Relaxed surfaces of Pt3Pd6AsTe17 (P3m1)

Miller indices refer to the conventional cell with roughly a = 12.1 Å, c = 5.2 Å. A slab's termination, or an adsorbate's site, needn't be the most stable one. Unless it was free, the lattice is the bulk crystal's, which may come from another functional.

A (0001) slab (2 As, 12 Pd, 6 Pt and 34 Te atoms), relaxed in r2SCAN with the first 27 atoms held:
54
Lattice="12.1495 0 0 -6.0748 10.5218 0 0 0 22.271" pbc="T T F"
Te 1.991 1.15 5.924
Te 10.158 1.15 5.924
Te 6.075 1.175 5.921
Te 0 4.682 5.918
Te 4.055 4.673 5.921
Te 8.094 4.673 5.921
Te -2.02 8.181 5.918
Te 2.02 8.181 5.918
Te 6.075 8.223 5.924
Pt 0 2.289 7.298
Pd 4.035 2.33 7.297
Pd 8.114 2.33 7.297
Pd -2.027 5.844 7.295
Pd 2.027 5.844 7.295
Pd 6.075 5.862 7.297
Pt -4.093 9.377 7.298
Pd 0 9.355 7.295
Pt 4.093 9.377 7.298
As 0 0 8.436
Te -1.992 3.49 8.641
Te 1.992 3.49 8.641
Te 6.075 3.507 8.631
Te 0 7.015 8.613
Te -4.048 7.052 8.641
Te 4.048 7.052 8.641
Te -2.056 10.502 8.641
Te 2.056 10.502 8.641
Te 1.986 1.147 11.222
Te 10.163 1.147 11.222
Te 0 4.684 11.22
Te -2.018 8.18 11.22
Te 2.018 8.18 11.22
Te 6.075 8.228 11.222
Te 6.075 1.176 11.253
Te 4.056 4.673 11.253
Te 8.094 4.673 11.253
Pt 0 2.282 12.559
Pd 4.035 2.33 12.578
Pd 8.115 2.33 12.578
Pd -2.03 5.842 12.586
Pd 2.03 5.842 12.586
Pd 6.075 5.863 12.578
Pt -4.098 9.381 12.559
Pd 0 9.359 12.586
Pt 4.098 9.381 12.559
As 0 0 13.719
Te 6.075 3.507 13.931
Te 0 7.015 13.941
Te -1.993 3.472 13.957
Te 1.993 3.472 13.957
Te -4.065 7.059 13.957
Te 4.065 7.059 13.957
Te -2.071 10.512 13.957
Te 2.071 10.512 13.957

A (0001) slab with H added as an adsorbate (2 As, 1 H, 12 Pd, 6 Pt and 34 Te atoms), relaxed in r2SCAN with the first 27 atoms held:
55
Lattice="12.1495 0 0 -6.0748 10.5218 0 0 0 22.271" pbc="T T F"
Te 1.991 1.15 5.924
Te 10.158 1.15 5.924
Te 6.075 1.175 5.921
Te 0 4.682 5.918
Te 4.055 4.673 5.921
Te 8.094 4.673 5.921
Te -2.02 8.181 5.918
Te 2.02 8.181 5.918
Te 6.075 8.223 5.924
Pt 0 2.289 7.298
Pd 4.035 2.33 7.297
Pd 8.114 2.33 7.297
Pd -2.027 5.844 7.295
Pd 2.027 5.844 7.295
Pd 6.075 5.862 7.297
Pt -4.093 9.377 7.298
Pd 0 9.355 7.295
Pt 4.093 9.377 7.298
As 0 0 8.436
Te -1.992 3.49 8.641
Te 1.992 3.49 8.641
Te 6.075 3.507 8.631
Te 0 7.015 8.613
Te -4.048 7.052 8.641
Te 4.048 7.052 8.641
Te -2.056 10.502 8.641
Te 2.056 10.502 8.641
Te 2.018 1.165 11.172
Te 10.132 1.165 11.172
Te 6.075 8.192 11.172
Te 6.075 1.174 11.254
Te 0 4.669 11.26
Te 4.054 4.674 11.254
Te 8.096 4.674 11.254
Te -2.031 8.187 11.26
Te 2.031 8.187 11.26
Pt 0 2.302 12.558
Pd 4.034 2.329 12.579
Pd 8.116 2.329 12.579
Pd -2.032 5.841 12.614
Pd 2.032 5.841 12.614
Pd 6.075 5.864 12.579
Pt -4.081 9.371 12.558
Pd 0 9.361 12.614
Pt 4.081 9.371 12.558
As 0 0 13.564
Te 6.075 3.507 13.935
Te -1.99 3.465 13.969
Te 1.99 3.465 13.969
Te 0 7.015 13.987
Te -4.069 7.066 13.969
Te 4.069 7.066 13.969
Te -2.079 10.513 13.969
Te 2.079 10.513 13.969
H 0 0 15.091

A (0001) slab with H added as an adsorbate (2 As, 1 H, 12 Pd, 6 Pt and 34 Te atoms), relaxed in r2SCAN with the first 27 atoms held:
55
Lattice="12.1495 0 0 -6.0748 10.5218 0 0 0 22.271" pbc="T T F"
Te 1.991 1.15 5.924
Te 10.158 1.15 5.924
Te 6.075 1.175 5.921
Te 0 4.682 5.918
Te 4.055 4.673 5.921
Te 8.094 4.673 5.921
Te -2.02 8.181 5.918
Te 2.02 8.181 5.918
Te 6.075 8.223 5.924
Pt 0 2.289 7.298
Pd 4.035 2.33 7.297
Pd 8.114 2.33 7.297
Pd -2.027 5.844 7.295
Pd 2.027 5.844 7.295
Pd 6.075 5.862 7.297
Pt -4.093 9.377 7.298
Pd 0 9.355 7.295
Pt 4.093 9.377 7.298
As 0 0 8.436
Te -1.992 3.49 8.641
Te 1.992 3.49 8.641
Te 6.075 3.507 8.631
Te 0 7.015 8.613
Te -4.048 7.052 8.641
Te 4.048 7.052 8.641
Te -2.056 10.502 8.641
Te 2.056 10.502 8.641
Te 6.06 1.173 11.236
Te 10.125 1.169 11.181
Te 0.032 4.653 11.206
Te 8.089 4.687 11.236
Te -1.972 8.153 11.177
Te 2.061 8.167 11.206
Te 1.969 1.11 11.289
Te 4.071 4.664 11.258
Te 6.098 8.262 11.289
Pt -0.048 2.295 12.577
Pd 4.03 2.316 12.591
Pd 8.09 2.344 12.559
Pd -2.002 5.823 12.556
Pd 2.048 5.832 12.586
Pd 6.084 5.874 12.591
Pt -3.955 9.298 12.605
Pd 0.031 9.344 12.556
Pt 4.063 9.415 12.577
H -5.114 9.967 13.772
Te 6.063 3.514 13.934
Te 0.013 7.007 13.936
Te 8.121 0.017 13.96
As 11.674 0.274 14
Te 1.982 3.465 13.963
Te 10.12 3.48 13.96
Te -3.999 6.993 13.971
Te 4.065 7.073 13.963
Te -1.981 10.489 13.971

A (0001) slab with S added as an adsorbate (2 As, 12 Pd, 6 Pt, 1 S and 34 Te atoms), relaxed in r2SCAN with the first 27 atoms held:
55
Lattice="12.1495 0 0 -6.0748 10.5218 0 0 0 22.271" pbc="T T F"
Te 1.991 1.15 5.924
Te 10.158 1.15 5.924
Te 6.075 1.175 5.921
Te 0 4.682 5.918
Te 4.055 4.673 5.921
Te 8.094 4.673 5.921
Te -2.02 8.181 5.918
Te 2.02 8.181 5.918
Te 6.075 8.223 5.924
Pt 0 2.289 7.298
Pd 4.035 2.33 7.297
Pd 8.114 2.33 7.297
Pd -2.027 5.844 7.295
Pd 2.027 5.844 7.295
Pd 6.075 5.862 7.297
Pt -4.093 9.377 7.298
Pd 0 9.355 7.295
Pt 4.093 9.377 7.298
As 0 0 8.436
Te -1.992 3.49 8.641
Te 1.992 3.49 8.641
Te 6.075 3.507 8.631
Te 0 7.015 8.613
Te -4.048 7.052 8.641
Te 4.048 7.052 8.641
Te -2.056 10.502 8.641
Te 2.056 10.502 8.641
Te 1.991 1.151 11.203
Te 10.137 1.153 11.206
Te -0.008 4.687 11.206
Te -2.021 8.172 11.203
Te 2.004 8.174 11.211
Te 6.065 8.207 11.206
Te 6.066 1.175 11.26
Te 4.047 4.67 11.262
Te 8.081 4.669 11.262
Pt -0.01 2.297 12.558
Pd 4.023 2.324 12.585
Pd 8.106 2.326 12.588
Pd -2.036 5.842 12.573
Pd 2.017 5.841 12.577
Pd 6.065 5.862 12.588
Pt -4.092 9.368 12.557
Pd -0.01 9.352 12.574
Pt 4.073 9.369 12.561
As 6.065 10.518 13.694
Te 6.065 3.504 13.941
Te -0.01 7.011 13.948
Te -2.077 10.493 13.95
Te -1.991 3.48 13.953
Te 1.973 3.476 13.953
Te -4.059 7.062 13.953
Te 4.042 7.061 13.956
Te 2.059 10.496 13.955
S 6.066 10.516 15.767
